Relaxed crystal structures

AgVO3 (C2/m), relaxed in r2SCAN:
{"group": "C2/m", "cell": {"a": 20.166, "b": 3.555, "c": 7.926, "beta": 109.72}, "sites": [["Ag", "2a", 0, 0, 0], ["Ag", "2c", 0, 0, 0.5], ["Ag", "4i", 0.1655, 0, 0.0211], ["V", "4i", 0.1978, 0, 0.6293], ["V", "4i", 0.3882, 0, 0.6859], ["O", "4i", 0.1367, 0, 0.7228], ["O", "4i", 0.1399, 0, 0.356], ["O", "4i", 0.276, 0, 0.796], ["O", "4i", 0.3018, 0, 0.4506], ["O", "4i", 0.4213, 0, 0.9141], ["O", "4i", 0.458, 0, 0.6213]]}

Ag2Nb4O11 (C2/m), relaxed in r2SCAN:
{"group": "C2/m", "cell": {"a": 29.157, "b": 3.843, "c": 4.002, "beta": 90.58}, "sites": [["Ag", "4i", 0.6339, 0, 0.5359], ["Nb", "4i", 0.0649, 0, 0.042], ["Nb", "4i", 0.2033, 0, 0.0591], ["O", "2a", 0, 0, 0], ["O", "4i", 0.1404, 0, 1.0046], ["O", "4i", 0.2795, 0, -0.0045], ["O", "4i", 0.5742, 0, 0.9877], ["O", "4i", 0.072, 0, 0.4978], ["O", "4i", 0.2038, 0, 0.5145]]}

Ag2Nb4O11 (Cm), relaxed in r2SCAN:
{"group": "Cm", "cell": {"a": 29.001, "b": 3.861, "c": 4.004, "beta": 89.53}, "sites": [["Ag", "2a", 0.5655, 0, 0.535], ["Ag", "2a", 0.7065, 0, 0.5253], ["Nb", "2a", -0.0028, 0, 0.0597], ["Nb", "2a", 0.1364, 0, 0.0317], ["Nb", "2a", 0.2746, 0, 0.0366], ["Nb", "2a", 0.4049, 0, 0.9288], ["O", "2a", 0.9223, 0, -0.0107], ["O", "2a", 0.0607, 0, 0.0028], ["O", "2a", 0.2003, 0, 0.9982], ["O", "2a", 0.3406, 0, -0.0086], ["O", "2a", 0.4809, 0, 0.0031], ["O", "2a", 0.998, 0, 0.5141], ["O", "2a", 0.6275, 0, 0.9817], ["O", "2a", 0.1311, 0, 0.4973], ["O", "2a", 0.7677, 0, 0.982], ["O", "2a", 0.2678, 0, 0.492], ["O", "2a", 0.4072, 0, 0.4852]]}

Ag2V4O11 (Cm), relaxed in r2SCAN:
{"group": "Cm", "cell": {"a": 26.062, "b": 3.485, "c": 4.966, "beta": 88.2}, "sites": [["Ag", "2a", 0.567, 0, 0.53], ["Ag", "2a", 0.7078, 0, 0.5012], ["V", "2a", 0.0022, 0, 0.0555], ["V", "2a", 0.14, 0, -0.0262], ["V", "2a", 0.2764, 0, -0.0079], ["V", "2a", 0.4099, 0, 0.8687], ["O", "2a", 0.9263, 0, 0.9736], ["O", "2a", 0.0617, 0, -0.0944], ["O", "2a", 0.2039, 0, 0.866], ["O", "2a", 0.3458, 0, 0.9785], ["O", "2a", 0.4855, 0, -0.0338], ["O", "2a", 1.0129, 0, 0.3777], ["O", "2a", 0.6305, 0, 0.8645], ["O", "2a", 0.1403, 0, 0.3035], ["O", "2a", 0.7748, 0, 0.883], ["O", "2a", 0.2611, 0, 0.3113], ["O", "2a", 0.4107, 0, 0.5513]]}

Ag2Mo3O10 (Fmm2), relaxed in r2SCAN:
{"group": "Fmm2", "cell": {"a": 24.693, "b": 5.526, "c": 5.503}, "sites": [["Mo", "4a", 0, 0, 0.05], ["Mo", "8d", 0.1668, 0, 0.0272], ["Ag", "8d", 0.0833, 0, 0.5238], ["O", "8c", 0, 0.2453, 0.2587], ["O", "8d", 0.0737, 0, -0.0183], ["O", "16e", 0.1549, 0.2499, 0.2357], ["O", "8d", 0.2341, 0, -0.0033]]}

Ag2Ta4O11 (Cm), relaxed in r2SCAN:
{"group": "Cm", "cell": {"a": 29.053, "b": 3.891, "c": 3.916, "beta": 89.79}, "sites": [["Ag", "2a", 0.5655, 0, 0.515], ["Ag", "2a", 0.7067, 0, 0.5092], ["Ta", "2a", 0.9969, 0, 0.0286], ["Ta", "2a", 0.1359, 0, 0.0096], ["Ta", "2a", 0.2737, 0, 0.0103], ["Ta", "2a", 0.4042, 0, 0.9713], ["O", "2a", 0.922, 0, 1.002], ["O", "2a", 0.0611, 0, 0.0094], ["O", "2a", 0.2004, 0, 1.0066], ["O", "2a", 0.3401, 0, 1.0019], ["O", "2a", 0.481, 0, 0.0087], ["O", "2a", 0.9972, 0, 0.5145], ["O", "2a", 0.6283, 0, 1.0082], ["O", "2a", 0.1299, 0, 0.5086], ["O", "2a", 0.7683, 0, 1.0038], ["O", "2a", 0.2671, 0, 0.5056], ["O", "2a", 0.4076, 0, 0.498]]}

Ag2Nb4O11 (P-1), relaxed in r2SCAN:
{"group": "P-1", "cell": {"a": 8.593, "b": 3.98, "c": 6.781, "alpha": 90.39, "beta": 102.1, "gamma": 90.2}, "sites": [["Ag", "2i", 0.4593, 0.5217, 0.2897], ["Nb", "2i", 0.1642, 0.0542, 0.4044], ["Nb", "2i", 0.7246, 0.0526, 0.1151], ["O", "2i", 0.9266, 0.0005, 0.3203], ["O", "2i", 0.2199, 0, 0.1452], ["O", "2i", 0.3551, 0.0036, 0.6118], ["O", "1d", 0.5, 0, 0], ["O", "2i", 0.1724, 0.5102, 0.3988], ["O", "2i", 0.7205, 0.5096, 0.1144]]}
